Relaxed point defects in Si3N4 (P63/m)

Each is one defect in a periodic cell, named by the atoms that it adds and removes. Nearby atoms may have rearranged, and its site needn't be the most stable one. Unless it was free, the lattice is the bulk crystal's, which may come from another functional.

Nb in place of one Si atom (N48NbSi35, charge +1), loosely relaxed in r2SCAN:
84
Lattice="3.8028 -6.5866 5.8114 -7.6056 0 5.8114 -3.8028 -6.5866 -5.8114" pbc="T T T"
N -2.771 -8.771 -2.177
N -2.421 -4.601 -2.17
N -6.244 -6.423 -2.134
Si -4.013 -3.922 -2.075
N -1.132 -11.048 -0.943
Si -3.579 -9.283 -0.734
N -5.147 -8.554 -0.709
N -9.003 -6.801 -0.734
N -1.441 -6.766 -0.734
Si -6.217 -5.447 -0.699
Si -1.582 -5.039 -0.714
N -4.813 -4.433 -0.655
N -1.372 -1.96 -0.737
Nb -0.335 -10.497 0.728
N -2.692 -8.855 0.729
N -7.592 -8.78 0.721
N 0.044 -8.597 0.725
Si -6.003 -8.108 0.732
Si -8.974 -7.741 0.725
Si -1.406 -7.662 0.729
N -6.2 -6.39 0.745
N -2.409 -4.59 0.739
N -3.789 -2.19 0.727
Si -2.195 -1.521 0.726
Si -3.999 -3.907 0.765
Si -2.521 -12.08 2.236
Si -5.424 -11.667 2.161
N -3.84 -10.989 2.176
Si -3.583 -9.282 2.189
N -5.152 -8.551 2.176
N -9.005 -6.8 2.187
N -1.445 -6.77 2.193
Si -6.208 -5.436 2.185
Si 1.384 -5.415 2.16
Si -9.149 -5.083 2.221
Si -1.585 -5.041 2.192
N -7.582 -4.386 2.192
N -4.815 -4.412 2.192
N 0.007 -4.38 2.185
Si -7.376 -2.672 2.18
Si 0.221 -2.665 2.177
N -1.362 -1.958 2.184
N -1.132 -11.058 2.397
Si -7.811 -10.487 3.533
N -6.239 -11.21 3.62
N -7.593 -8.781 3.638
N -2.773 -8.774 3.631
N -0.008 -8.803 3.623
Si -5.995 -8.098 3.63
Si 1.588 -8.13 3.614
Si -8.985 -7.742 3.638
Si -1.383 -7.744 3.631
N -6.194 -6.38 3.635
N 1.353 -6.418 3.581
N -2.427 -4.604 3.636
Si -4.01 -3.908 3.627
N -6.577 -2.169 3.629
N -3.792 -2.204 3.627
Si -2.201 -1.546 3.648
Si -5.169 -1.164 3.627
Si -5.352 -11.676 5.041
Si 1.286 -5.491 5.028
N -3.783 -10.977 5.073
Si -3.576 -9.263 5.085
N -5.157 -8.551 5.079
N -1.398 -6.798 5.083
Si -6.215 -5.406 5.067
Si -1.618 -5.077 5.083
N -7.598 -4.375 5.084
N -4.825 -4.388 5.059
N -0.032 -4.403 5.085
Si -7.386 -2.659 5.082
N -6.145 -11.25 6.538
N -2.772 -8.765 6.536
Si -5.934 -8.028 6.528
Si -1.373 -7.747 6.536
N 1.432 -6.364 6.536
N -6.145 -6.331 6.518
N -2.449 -4.63 6.526
Si -4.017 -3.903 6.497
N -6.581 -2.163 6.536
N -4.825 -4.397 7.932
N -5.162 -8.557 7.979
N -1.392 -6.796 7.986

Nb in place of one Si atom (N48NbSi35, charge -1, atomic moments summing to 1.6 μB), loosely relaxed in r2SCAN:
84
Lattice="3.8028 -6.5866 5.8114 -7.6056 0 5.8114 -3.8028 -6.5866 -5.8114" pbc="T T T"
N -2.774 -8.76 -2.169
N -2.376 -4.56 -2.159
N -6.303 -6.445 -2.119
Si -4.004 -3.978 -2.086
N -1.101 -11.157 -1.021
Si -3.565 -9.297 -0.723
N -5.139 -8.553 -0.7
N -9.007 -6.794 -0.729
N -1.486 -6.741 -0.735
Si -6.224 -5.449 -0.706
Si -1.569 -5.019 -0.72
N -1.375 -1.963 -0.736
N -4.794 -4.466 -0.632
Nb -0.5 -10.327 0.737
N -2.675 -8.851 0.735
N -7.589 -8.769 0.722
N 0.06 -8.427 0.747
Si -5.996 -8.103 0.743
Si -8.974 -7.717 0.736
Si -1.396 -7.621 0.74
N -3.796 -2.206 0.736
Si -2.205 -1.525 0.729
N -6.202 -6.389 0.756
N -2.386 -4.569 0.751
Si -3.995 -3.923 0.771
Si -2.467 -12.072 2.23
Si -5.4 -11.663 2.176
N -3.821 -10.997 2.166
Si -3.57 -9.298 2.194
N -5.143 -8.547 2.187
N -8.995 -6.792 2.204
N -1.511 -6.747 2.218
Si -6.219 -5.435 2.198
Si 1.413 -5.407 2.184
Si -9.195 -5.053 2.171
Si -1.575 -5.027 2.208
N -7.581 -4.39 2.213
N -4.803 -4.432 2.203
N 0.022 -4.375 2.194
Si -7.377 -2.681 2.19
Si 0.227 -2.659 2.186
N -1.364 -1.963 2.192
N -1.079 -11.197 2.481
N -6.197 -11.188 3.62
Si -7.794 -10.525 3.565
N -2.773 -8.784 3.639
N -0.023 -8.832 3.633
Si 1.568 -8.142 3.607
Si -1.383 -7.755 3.631
N 1.29 -6.442 3.575
Si -4.001 -3.905 3.629
N -6.566 -2.172 3.638
N -3.794 -2.207 3.623
Si -5.163 -1.151 3.639
N -7.592 -8.79 3.658
Si -5.995 -8.107 3.652
Si -8.978 -7.737 3.651
N -6.19 -6.38 3.652
N -2.412 -4.579 3.652
Si -2.205 -1.541 3.658
Si 1.334 -5.482 5.038
Si -5.395 -11.646 5.107
N -3.782 -10.983 5.078
Si -3.576 -9.278 5.092
N -5.133 -8.526 5.092
N -1.421 -6.805 5.088
Si -6.191 -5.397 5.083
Si -1.602 -5.078 5.094
N -7.577 -4.369 5.106
N -4.806 -4.373 5.059
N -0.024 -4.41 5.093
Si -7.384 -2.649 5.089
N -6.167 -11.219 6.545
N -2.766 -8.779 6.545
Si -5.933 -8.006 6.541
Si -1.374 -7.753 6.541
N 1.384 -6.397 6.538
N -6.062 -6.29 6.53
N -2.434 -4.624 6.534
Si -4.003 -3.897 6.505
N -6.58 -2.151 6.545
N -4.804 -4.379 7.93
N -5.138 -8.533 7.99
N -1.411 -6.8 7.988

Nb in place of one Si atom (N48NbSi35, charge -3), loosely relaxed in r2SCAN:
84
Lattice="3.8028 -6.5866 5.8114 -7.6056 0 5.8114 -3.8028 -6.5866 -5.8114" pbc="T T T"
N -4.509 -5.092 -3.291
N -2.818 -8.722 -2.207
N -6.366 -6.426 -2.147
N -2.275 -4.493 -2.118
Si -3.945 -4.084 -2.089
N -1.132 -11.04 -0.927
Si -3.638 -9.254 -0.769
N -1.466 -6.714 -0.755
N -5.215 -8.554 -0.734
N -9.048 -6.777 -0.726
Si -6.271 -5.462 -0.728
Si -1.528 -5.008 -0.7
N -1.387 -1.985 -0.739
N -4.807 -4.494 -0.647
N -2.742 -8.731 0.583
N -7.624 -8.766 0.698
N 0.027 -8.466 0.689
Si -8.989 -7.707 0.732
Si -1.405 -7.629 0.71
N -6.239 -6.385 0.741
N -3.831 -2.228 0.716
Si -2.239 -1.546 0.712
Si -5.994 -8.117 0.78
N -2.395 -4.578 0.757
Si -4.016 -3.943 0.759
Nb -0.701 -10.327 0.966
Si -2.367 -12.009 2.137
Si -2.955 -9.614 2.106
Si -5.42 -11.644 2.211
N -3.843 -11.069 2.244
N -5.183 -8.565 2.169
N -9.014 -6.769 2.191
N -1.478 -6.761 2.211
Si -6.233 -5.448 2.191
Si 1.403 -5.413 2.202
Si -9.206 -5.027 2.168
Si -1.586 -5.044 2.216
N -7.577 -4.382 2.213
N -4.811 -4.442 2.2
N 0.007 -4.374 2.2
Si -7.394 -2.676 2.177
Si 0.192 -2.647 2.171
N -1.411 -1.981 2.179
N -6.257 -11.199 3.649
Si -7.825 -10.48 3.617
N -0.015 -8.891 3.593
N -7.621 -8.76 3.64
Si -5.982 -8.119 3.576
Si 1.563 -8.147 3.604
Si -1.379 -7.796 3.619
Si -8.996 -7.718 3.636
N 1.319 -6.426 3.613
Si -4.017 -3.907 3.632
N -6.59 -2.166 3.636
N -3.833 -2.206 3.605
Si -2.253 -1.505 3.642
Si -5.189 -1.132 3.635
N -2.768 -8.785 3.666
N -6.2 -6.37 3.656
N -2.436 -4.6 3.654
Si -5.437 -11.613 5.136
N -3.812 -10.97 5.093
Si -3.614 -9.264 5.063
N -5.164 -8.515 5.071
N -1.415 -6.813 5.077
Si -6.184 -5.412 5.092
Si 1.332 -5.427 5.097
Si -1.617 -5.085 5.104
N -7.547 -4.362 5.144
N -4.805 -4.384 5.073
N -0.058 -4.385 5.084
Si -7.39 -2.648 5.087
N -2.794 -8.775 6.533
Si -5.971 -8.039 6.518
Si -1.401 -7.753 6.537
N 1.348 -6.446 6.504
N -6.082 -6.307 6.546
N -2.456 -4.64 6.546
Si -4.014 -3.888 6.53
N -6.605 -2.136 6.541
N -6.185 -11.147 6.566
N -5.153 -8.523 7.979
N -1.47 -6.803 7.983
N -4.822 -4.373 7.964

Nb in place of one Si atom (N48NbSi35, charge -2, atomic moments summing to 0.9 μB), loosely relaxed in r2SCAN:
84
Lattice="3.8028 -6.5866 5.8114 -7.6056 0 5.8114 -3.8028 -6.5866 -5.8114" pbc="T T T"
N -2.779 -8.754 -2.169
N -6.32 -6.414 -2.178
N -2.336 -4.544 -2.139
Si -3.964 -3.977 -2.066
N -1.026 -11.192 -1.07
Si -6.231 -5.452 -0.755
Si -3.586 -9.283 -0.723
N -5.153 -8.526 -0.714
N -9.02 -6.788 -0.73
N -1.479 -6.743 -0.736
Si -1.548 -5.023 -0.71
N -1.377 -1.996 -0.73
N -4.79 -4.482 -0.632
Nb -0.593 -10.367 0.736
N -7.593 -8.764 0.714
N -2.703 -8.82 0.729
N 0.036 -8.453 0.745
Si -6.003 -8.086 0.731
Si -8.98 -7.712 0.734
Si -1.398 -7.631 0.741
N -6.22 -6.376 0.74
N -3.821 -2.251 0.743
Si -2.227 -1.585 0.731
N -2.384 -4.583 0.757
Si -4.005 -3.958 0.775
Si -2.399 -11.982 2.081
Si -5.376 -11.66 2.173
N -3.818 -10.975 2.172
Si -3.58 -9.286 2.185
N -5.149 -8.524 2.181
N -9.001 -6.786 2.203
N -1.507 -6.753 2.223
Si -6.234 -5.435 2.192
Si 1.426 -5.418 2.226
Si -9.208 -5.043 2.168
Si -1.566 -5.033 2.215
N -4.806 -4.452 2.211
N -7.589 -4.384 2.211
N 0.029 -4.382 2.195
Si -7.39 -2.674 2.192
Si 0.223 -2.668 2.191
N -1.374 -1.997 2.194
N -0.963 -11.278 2.523
Si -7.761 -10.516 3.541
N -6.168 -11.168 3.606
N -7.59 -8.779 3.636
N -2.776 -8.782 3.636
Si -5.998 -8.098 3.649
Si 1.568 -8.106 3.63
Si -1.378 -7.759 3.636
Si -8.98 -7.735 3.649
N 1.298 -6.416 3.629
Si -3.999 -3.906 3.629
N -6.569 -2.173 3.641
N -3.799 -2.206 3.62
Si -2.217 -1.499 3.637
Si -5.164 -1.145 3.636
N -0.015 -8.827 3.655
N -6.197 -6.374 3.656
N -2.418 -4.59 3.651
Si -5.404 -11.634 5.112
N -3.788 -10.977 5.083
Si -3.584 -9.275 5.091
N -5.142 -8.521 5.093
N -1.434 -6.81 5.093
Si -6.181 -5.406 5.102
Si -1.594 -5.08 5.09
N -7.559 -4.375 5.123
N -4.799 -4.38 5.06
N -0.037 -4.39 5.076
Si -7.382 -2.656 5.092
Si 1.386 -5.397 5.175
N -6.187 -11.214 6.545
N -2.777 -8.777 6.547
Si -1.374 -7.761 6.542
N 1.329 -6.495 6.534
N -2.424 -4.618 6.533
Si -3.994 -3.895 6.501
N -6.581 -2.151 6.549
Si -5.96 -8.024 6.551
N -6.064 -6.301 6.551
N -4.797 -4.374 7.919
N -5.149 -8.525 8.002
N -1.427 -6.802 7.983

Nb in place of one Si atom (N48NbSi35, atomic moments summing to 0.8 μB), loosely relaxed in r2SCAN:
84
Lattice="3.8028 -6.5866 5.8114 -7.6056 0 5.8114 -3.8028 -6.5866 -5.8114" pbc="T T T"
N -2.772 -8.764 -2.178
N -2.409 -4.589 -2.169
N -6.256 -6.433 -2.132
Si -4.006 -3.928 -2.063
N -1.143 -11.048 -1.013
Si -3.57 -9.292 -0.733
N -5.14 -8.555 -0.709
N -8.997 -6.808 -0.741
N -1.461 -6.756 -0.74
Si -6.221 -5.449 -0.704
Si -1.579 -5.032 -0.721
N -1.371 -1.964 -0.738
N -4.808 -4.443 -0.638
Nb -0.436 -10.471 0.73
N -2.682 -8.861 0.729
N -7.587 -8.78 0.712
N 0.027 -8.54 0.73
Si -5.998 -8.107 0.731
Si -8.971 -7.734 0.724
Si -1.403 -7.644 0.731
N -6.2 -6.391 0.748
N -2.399 -4.58 0.742
N -3.79 -2.194 0.732
Si -2.195 -1.52 0.725
Si -3.997 -3.912 0.771
Si -2.491 -12.068 2.232
Si -5.414 -11.671 2.164
N -3.835 -10.996 2.167
Si -3.576 -9.293 2.188
N -5.145 -8.549 2.175
N -8.995 -6.802 2.19
N -1.474 -6.76 2.204
Si -6.217 -5.435 2.188
Si 1.397 -5.417 2.162
Si -9.176 -5.076 2.188
Si -1.579 -5.036 2.195
N -7.587 -4.39 2.196
N -4.812 -4.42 2.196
N 0.016 -4.379 2.185
Si -7.384 -2.678 2.18
Si 0.226 -2.664 2.177
N -1.362 -1.965 2.183
N -1.143 -11.063 2.465
Si -7.799 -10.493 3.522
N -6.226 -11.209 3.615
N -7.587 -8.78 3.625
N -2.778 -8.775 3.634
N -0.011 -8.803 3.644
Si -5.992 -8.1 3.633
Si 1.583 -8.13 3.612
Si -8.979 -7.74 3.638
Si -1.386 -7.747 3.633
N -6.191 -6.381 3.638
N 1.34 -6.425 3.576
N -2.42 -4.596 3.64
Si -4.006 -3.911 3.625
N -6.574 -2.175 3.627
N -3.789 -2.21 3.621
Si -2.199 -1.545 3.648
Si -5.165 -1.166 3.625
Si 1.316 -5.476 5.028
Si -5.374 -11.672 5.071
N -3.785 -10.982 5.071
Si -3.583 -9.271 5.085
N -5.155 -8.546 5.082
N -1.41 -6.801 5.086
Si -6.208 -5.407 5.071
Si -1.609 -5.079 5.084
N -7.591 -4.376 5.09
N -4.818 -4.388 5.054
N -0.029 -4.408 5.085
Si -7.384 -2.659 5.081
N -6.158 -11.274 6.534
N -2.774 -8.773 6.537
Si -5.957 -8.038 6.53
Si -1.377 -7.754 6.535
N 1.433 -6.371 6.534
N -6.124 -6.326 6.518
N -2.441 -4.63 6.526
Si -4.009 -3.904 6.49
N -6.578 -2.161 6.534
N -4.817 -4.392 7.915
N -5.16 -8.551 7.98
N -1.4 -6.803 7.982
